Relaxed surfaces of Ag3Sn2Ge3P6 (I-43m)

Miller indices refer to the conventional cell with roughly a = 10.4 Å. A slab's termination, or an adsorbate's site, needn't be the most stable one. Unless it was free, the lattice is the bulk crystal's, which may come from another functional.

A (110) slab (12 Ag, 12 Ge, 24 P and 8 Sn atoms), relaxed in r2SCAN with the first 23 atoms held:
56
Lattice="9.1289 0 0 -3.043 8.6068 0 0 0 27.8609" pbc="T T F"
Ge 7.607 1.076 11.344
Ge -1.521 7.531 11.344
P 5.27 7.453 11.34
P 5.27 1.111 11.413
P -0.709 5.339 11.413
Ag 4.224 3.468 11.761
Ag 1.862 5.139 11.761
P 2.341 0.076 13.207
P -0.709 2.232 13.207
Ag 1.862 2.633 13.207
Sn 6.811 4.303 13.207
Ag 4.224 5.974 13.207
Sn 1.787 7.856 13.207
Ag 4.224 3.468 14.654
Ag 1.862 5.139 14.654
P 5.27 1.111 15.001
P -0.709 5.339 15.001
Ge 7.607 1.076 15.071
Ge -1.521 7.531 15.071
P 5.27 7.453 15.075
Sn 1.787 2.527 16.284
P 5.27 4.346 16.869
P 2.341 6.417 16.869
P 5.053 0.855 7.322
P -0.878 5.049 7.322
P 2.267 3.206 7.452
Ge 4.571 3.102 7.64
Ge 1.401 5.343 7.64
Ag 7.422 0.827 7.823
Ag -1.694 7.273 7.823
Sn 4.778 6.756 8.84
Ge 4.585 0.018 9.43
Ge -1.511 4.329 9.43
P 2.262 0.14 9.506
P -0.622 2.179 9.506
P 5.279 4.27 9.546
P 2.266 6.4 9.546
Sn 1.89 2.672 10.02
Ge 7.595 4.315 16.936
Ge 1.537 8.599 16.936
P 2.24 0.034 16.984
P -0.714 2.123 16.984
Sn 4.81 6.803 17.548
P 2.296 3.248 18.755
P 5.263 1.006 18.916
Ge 4.638 3.263 18.884
P -0.806 5.297 18.916
Ge 1.53 5.46 18.884
Ag 7.771 0.643 19.118
Ag -1.984 7.541 19.118
Ag 1.093 1.545 20.14
Ag 4.528 6.404 20.387
Sn 7.833 3.292 20.57
Sn 0.493 8.482 20.57
P 5.379 4.064 20.882
P 2.039 6.426 20.882

A (110) slab (12 Ag, 12 Ge, 24 P and 8 Sn atoms), relaxed in r2SCAN:
56
Lattice="9.1289 0 0 -3.043 8.6068 0 0 0 29.4382" pbc="T T F"
P 2.361 0.312 7.398
Ge 1.514 8.199 7.648
P -0.652 3.162 7.738
Sn 1.945 2.845 7.999
P 5.155 7.549 8.71
Ge -1.665 7.395 8.891
Ge 7.708 1.226 9.094
P 5.342 1.301 9.078
P -0.587 5.015 9.095
Ag 4.167 3.418 9.802
Ag 1.856 5.137 9.829
Ag 4.356 6.205 10.8
Sn 1.775 7.886 10.795
Sn 6.838 4.259 10.913
P -0.784 8.473 10.865
P -0.724 2.181 11.099
Ag 1.814 2.452 11.152
Ag 4.215 3.397 12.586
Ag 1.847 5.014 12.587
P 5.244 1.008 12.739
P -0.758 5.254 12.792
Ge -1.524 7.447 12.812
Ge 7.575 0.989 12.872
P 5.266 7.379 12.885
Sn 1.749 2.416 14.068
P 2.312 6.347 14.649
Ge 7.59 4.225 14.746
P 5.269 4.258 14.704
Ge 1.504 8.528 14.693
P -0.817 8.562 14.734
P 8.398 2.044 14.789
Sn 4.792 6.719 15.37
P 5.328 0.951 16.646
P 2.223 3.076 16.553
Ge 4.561 3.143 16.627
Ge 1.489 5.292 16.566
P -0.842 5.311 16.699
Ag 7.933 0.71 16.852
Ag -1.87 7.701 16.852
P 2.319 6.485 18.339
Ag 4.857 6.755 18.286
Sn 0.752 8.563 18.526
Ag 1.313 1.901 18.638
Sn 7.861 3.582 18.644
P 5.302 4.169 18.573
Ag 7.942 0.833 19.609
Ag -1.919 7.722 19.636
P 5.499 0.712 20.344
Ge 1.622 5.529 20.344
P -0.744 5.605 20.36
Ge 4.421 3.091 20.547
P 2.113 3.246 20.729
Sn 4.988 7.148 21.44
P 2.391 7.465 21.701
Ge 7.6 3.896 21.791
P 5.404 4.615 22.041

A (100) slab (12 Ag, 12 Ge, 24 P and 8 Sn atoms), relaxed in r2SCAN with the first 24 atoms held:
56
Lattice="10.5411 0 0 0 10.5411 0 0 0 24.3086" pbc="T T F"
Ge 2.635 0 10.425
Ge 7.906 0 10.425
Ge 0 2.635 10.425
Ag 5.271 3.225 10.425
Ag 3.225 5.271 10.425
Ag 7.316 5.271 10.425
Ag 5.271 7.316 10.425
Ge 0 7.906 10.425
P 6.591 1.413 11.746
P 9.128 3.95 11.746
P 1.413 6.591 11.746
P 3.95 9.128 11.746
P 1.321 1.321 11.838
P 9.221 9.221 11.838
Ag 5.271 5.271 12.471
Sn 3.095 3.095 12.6
Sn 7.446 7.446 12.6
Ge 5.271 0 13.06
Ge 0 5.271 13.06
Sn 8.366 2.175 13.52
Sn 2.175 8.366 13.52
Ag 0 0 13.65
P 6.591 3.95 14.282
P 3.95 6.591 14.282
Sn 8.466 8.466 7.427
Sn 1.965 1.965 7.513
Ge 10.373 5.131 7.565
Ge 5.131 10.373 7.565
Ag 10.487 10.487 7.939
Sn 7.887 3.827 8.015
Sn 3.827 7.887 8.015
Ag 5.308 5.308 8.527
P 9.006 1.55 8.995
P 1.55 9.006 8.995
P 3.966 1.346 9.053
P 1.346 3.966 9.053
P 9.143 6.575 9.064
P 6.575 9.143 9.064
P 3.936 1.365 14.509
P 1.365 3.936 14.509
P 9.166 6.604 14.498
P 6.604 9.166 14.498
Ag 8.487 0.046 15.559
Ag 10.49 2.055 15.568
Ag 0.046 8.487 15.559
Ag 2.055 10.49 15.568
Ge 5.448 2.726 15.806
Ge 7.812 5.092 15.806
Ge 2.726 5.448 15.806
Ge 5.092 7.812 15.806
P 7.264 1.781 17.061
P 8.763 3.285 17.073
P 1.781 7.264 17.061
P 3.285 8.763 17.073
P 4.472 4.472 17.192
P 6.07 6.07 17.193

A (211) slab (18 Ag, 18 Ge, 36 P and 12 Sn atoms), relaxed in r2SCAN with the first 28 atoms held:
84
Lattice="9.1289 0 0 0 14.9074 0 0 0 26.7937" pbc="T T F"
P 8.313 1.868 11.503
P 8.313 13.04 11.503
Ge 1.521 1.863 11.581
Ge 1.521 13.044 11.581
Ag 1.181 6.007 11.822
Ag 1.181 8.9 11.822
Sn 4.83 0 11.906
P 2.341 0 12.733
Ge 4.564 3.727 12.657
P 2.227 3.792 12.7
Sn 3.768 7.454 12.657
P 2.227 11.115 12.7
Ge 4.564 11.181 12.657
Ag 7.948 6.007 13.492
Ag 7.948 8.9 13.492
Ge 7.607 1.863 13.733
P 5.377 5.66 13.693
P 5.377 9.248 13.693
Ge 7.607 13.044 13.733
P 5.27 1.794 13.768
P 5.27 13.114 13.768
Ag 1.181 7.454 14.327
P 8.427 3.792 14.771
P 8.427 11.115 14.771
P 8.42 0 14.889
Sn 1.787 3.076 15.184
Sn 1.787 11.831 15.184
Ag 1.862 0 15.29
Ge 7.62 5.731 7.334
P 5.311 6.324 7.273
P 5.311 8.583 7.273
Ge 7.62 9.176 7.334
Sn 1.965 7.454 7.576
Sn 0.971 0 8.034
Ge 1.688 3.788 7.974
Ge 1.688 11.12 7.974
Ag 7.558 1.439 8.112
Ag 7.558 13.468 8.112
P 8.398 3.777 8.348
P 8.398 11.131 8.348
P 8.62 7.454 8.448
P 2.23 1.867 9.343
P 2.23 13.04 9.343
Ag 4.757 1.484 9.457
P 2.222 5.619 9.455
Ge 4.533 5.688 9.459
Ge 4.533 9.219 9.459
P 2.222 9.289 9.455
Ag 4.757 13.424 9.457
Ag 7.099 0 10.349
P 5.437 3.75 10.443
P 5.437 11.158 10.443
P 5.369 7.454 10.691
Sn 7.934 4.395 10.822
Sn 7.934 10.512 10.822
Ag 7.912 7.454 10.948
P 2.211 5.588 15.854
Ge 4.535 5.55 15.864
P 2.211 9.319 15.854
Ge 4.535 9.357 15.864
Ag 4.239 1.561 16.05
Ag 4.239 13.346 16.05
Sn 7.997 7.454 16.228
P 5.475 7.454 16.852
P 5.271 3.67 17.046
Ge 7.623 3.689 16.999
P 5.271 11.237 17.046
Ge 7.623 11.218 16.999
Sn 7.047 0 17.13
Ag 1.502 1.797 17.721
Ag 1.502 13.111 17.721
Ag 3.59 0 18.15
P 8.291 5.652 18.054
P 8.291 9.255 18.054
Ge 1.504 5.568 18.154
Ge 1.504 9.34 18.154
P 8.186 1.913 18.327
P 8.186 12.995 18.327
Ag 4.438 7.454 19.053
P 2.158 3.654 19.297
Sn 4.465 4.675 19.336
Sn 4.465 10.233 19.336
P 2.158 11.253 19.297
P 2.046 7.454 19.466

A (111) slab (24 Ag, 24 Ge, 48 P and 16 Sn atoms), relaxed in r2SCAN with the first 56 atoms held:
112
Lattice="14.9074 0 0 7.4537 12.9102 0 0 0 25.1449" pbc="T T F"
Sn 7.454 4.303 10.243
Ag 13.461 7.772 10.699
Ag 16.354 7.772 10.699
Ag 14.907 10.277 10.699
Ge 5.59 1.076 11.04
Ge 9.317 1.076 11.04
Ge 3.727 4.303 11.04
Ge 11.181 4.303 11.04
Ge 5.59 7.531 11.04
Ge 9.317 7.531 11.04
Sn 14.907 3.552 11.305
Sn 10.53 11.134 11.305
Sn 19.285 11.134 11.305
Ag 1.446 0.835 11.38
Ag 13.461 0.835 11.38
Ag 7.454 11.24 11.38
P 13.114 5.415 11.745
P 16.701 5.415 11.745
P 11.246 8.649 11.745
P 18.569 8.649 11.745
P 13.04 11.756 11.745
P 16.775 11.756 11.745
P 3.661 2.114 11.859
P 11.246 2.114 11.859
P 7.454 2.232 11.852
P 5.66 5.339 11.852
P 9.248 5.339 11.852
P 7.454 8.682 11.859
Sn 14.907 8.607 13.286
Ag 14.907 1.67 13.742
Ag 8.9 12.075 13.742
Ag 20.915 12.075 13.742
Ge 13.044 5.379 14.083
Ge 16.771 5.379 14.083
Ge 11.181 8.607 14.083
Ge 18.634 8.607 14.083
Ge 13.044 11.834 14.083
Ge 16.771 11.834 14.083
Sn 4.377 2.527 14.348
Sn 10.53 2.527 14.348
Sn 7.454 7.856 14.348
Ag 7.454 2.633 14.423
Ag 6.007 5.139 14.423
Ag 8.9 5.139 14.423
P 3.661 0.043 14.788
P 11.246 0.043 14.788
P 1.868 3.15 14.788
P 13.04 3.15 14.788
P 5.66 9.718 14.788
P 9.248 9.718 14.788
P 7.454 0.076 14.902
P 3.792 6.417 14.902
P 11.115 6.417 14.902
P 14.907 6.535 14.895
P 13.114 9.642 14.895
P 16.701 9.642 14.895
Sn 0 0 7.305
Ge 13.093 3.176 7.745
Ge 16.722 3.176 7.745
Ge 9.297 9.751 7.745
Ge 20.517 9.751 7.745
Ge 11.112 12.893 7.745
Ge 18.703 12.893 7.745
Ag 5.78 3.337 8.254
Ag 9.128 3.337 8.254
Ag 7.454 6.236 8.254
Sn 11.947 6.898 8.275
Sn 17.867 6.898 8.275
Sn 14.907 12.025 8.275
Ag 14.907 6.803 8.512
Ag 13.345 9.509 8.512
Ag 16.469 9.509 8.512
P 5.635 0.917 8.691
P 9.273 0.917 8.691
P 3.612 4.421 8.691
P 11.295 4.421 8.691
P 5.431 7.572 8.691
P 9.476 7.572 8.691
P 1.889 1.091 8.838
P 13.018 1.091 8.838
P 14.907 4.263 8.797
P 7.454 10.729 8.838
P 11.146 10.778 8.797
P 18.669 10.778 8.797
Sn 0 0 16.435
Ag 5.797 3.347 16.766
Ag 9.11 3.347 16.766
Ag 7.454 6.216 16.766
Ge 13.029 3.278 17.169
Ge 16.786 3.278 17.169
Ge 9.353 9.644 17.169
Ge 20.462 9.644 17.169
Ge 11.232 12.898 17.169
Ge 18.583 12.898 17.169
Sn 11.753 6.785 17.432
Sn 18.062 6.785 17.432
Ag 14.907 6.874 17.397
Ag 13.406 9.473 17.397
Ag 16.408 9.473 17.397
Sn 14.907 12.25 17.432
P 1.821 1.051 17.91
P 13.087 1.051 17.91
P 7.454 10.808 17.91
P 5.625 1.09 17.998
P 9.282 1.09 17.998
P 3.756 4.326 17.998
P 11.151 4.326 17.998
P 14.907 4.406 17.964
P 5.585 7.494 17.998
P 9.322 7.494 17.998
P 11.269 10.707 17.964
P 18.546 10.707 17.964

A (321) slab (24 Ag, 24 Ge, 48 P and 16 Sn atoms), relaxed in r2SCAN with the first 45 atoms held:
112
Lattice="9.1289 0 0 -3.043 22.7714 0 0 0 25.1995" pbc="T T F"
Sn 7.873 2.194 10.586
Ag 4.905 11.434 10.641
P 5.27 22.384 10.723
P 2.334 11.055 10.773
P -0.816 16.6 10.828
Ge 1.521 16.672 10.799
Sn 1.787 20.474 10.766
Ge -1.521 22.365 10.799
P 5.377 5.271 10.878
Ag 4.905 14.275 11.188
Ag 7.948 5.195 11.272
P 5.384 9.017 11.478
P 2.334 14.578 11.451
P -0.702 20.317 11.577
Sn 7.873 8.236 11.749
Ag 7.267 12.697 11.735
Ag 1.181 3.617 11.818
Ge 4.564 1.22 12.207
Ge 4.564 18.298 12.207
P 2.227 1.276 12.262
P 2.227 18.36 12.255
Ag 1.181 6.458 12.365
P -0.816 10.583 12.834
Sn 3.768 4.88 12.912
Ge 1.521 10.572 12.912
P 5.384 16.208 12.862
P 2.227 21.883 12.933
Ge 4.564 21.958 12.912
Sn -1.256 16.833 13.404
Ag 7.948 3.301 13.459
P -0.816 14.251 13.54
P 5.377 2.922 13.59
P 2.227 8.467 13.646
Ge 4.564 8.539 13.616
Sn 4.83 12.341 13.583
Ge 1.521 14.232 13.616
P 5.377 19.91 13.695
Ag 7.948 6.142 14.005
Ag -1.181 19.834 14.089
P 8.427 0.885 14.296
P 5.377 6.445 14.268
P 2.341 12.185 14.395
Sn 1.787 0.103 14.566
Ag 1.181 4.564 14.552
Ag 1.181 18.256 14.636
P -1.803 17.319 7.059
P 2.201 10.492 7.311
P 5.403 4.881 7.403
Ge 1.585 2.213 7.611
Ge 7.791 7.738 7.58
P 2.379 12.673 7.65
Sn -2.789 21.172 7.569
Sn 4.695 10.877 7.711
Sn 1.971 5.816 7.844
P 5.391 7.093 7.801
P -1.075 19.214 7.847
P 8.308 2.078 8.002
Ge 7.552 4.212 7.961
Ge -0.239 15.846 8.032
Ag 1.424 19.324 8.299
P 2.06 0.003 8.547
Sn 5.226 16.315 8.533
P 1.92 16.907 8.502
Ag 4.738 13.474 8.585
P -0.448 5.918 8.804
Ag 1.475 22.39 8.793
Ag 7.388 11.584 9.247
Ag 4.108 20.686 9.214
Ge 1.555 9.404 9.343
P 2.2 3.706 9.409
Ge 4.5 3.763 9.383
P -0.807 9.282 9.39
Ag -1.779 14.431 9.61
Sn 0.901 12.975 9.857
P 5.39 1.653 10.014
P 2.287 7.28 10.026
Ge 4.62 7.291 10.041
P 5.252 18.529 9.966
Ge -1.541 18.739 10.09
P 5.334 10.261 14.994
Ge 7.667 10.254 15.089
Ge 4.598 15.978 15.077
P 2.246 15.868 15.164
Ag 1.243 21.303 15.169
P -0.668 8.127 15.616
P 5.378 13.841 15.626
Ge 4.567 2.298 15.72
P 2.234 2.465 15.675
Ge -1.42 13.816 15.813
Sn 3.971 19.529 15.944
Sn 1.801 8.437 16.232
Ag -1.346 17.668 16.18
Sn 7.762 4.188 16.283
Ge 4.412 5.959 16.426
Ge 7.502 0.377 16.462
P 2.118 5.945 16.565
Ag 1.483 11.291 16.648
Ag -1.61 20.894 16.614
P 5.195 0.312 16.686
P 5.306 17.459 16.66
P -0.955 11.741 16.767
Ag 0.709 19.4 17.007
Ag 4.225 9.586 17.069
Ag 3.843 12.635 17.073
P 5.341 3.945 17.152
Ge 7.378 6.853 17.196
Sn 1.507 14.278 17.165
P -0.736 15.425 17.309
P 5.237 21.204 17.43
Ge 1.518 1.278 17.581
P 8.457 2.149 17.723
P 5.331 7.506 17.91
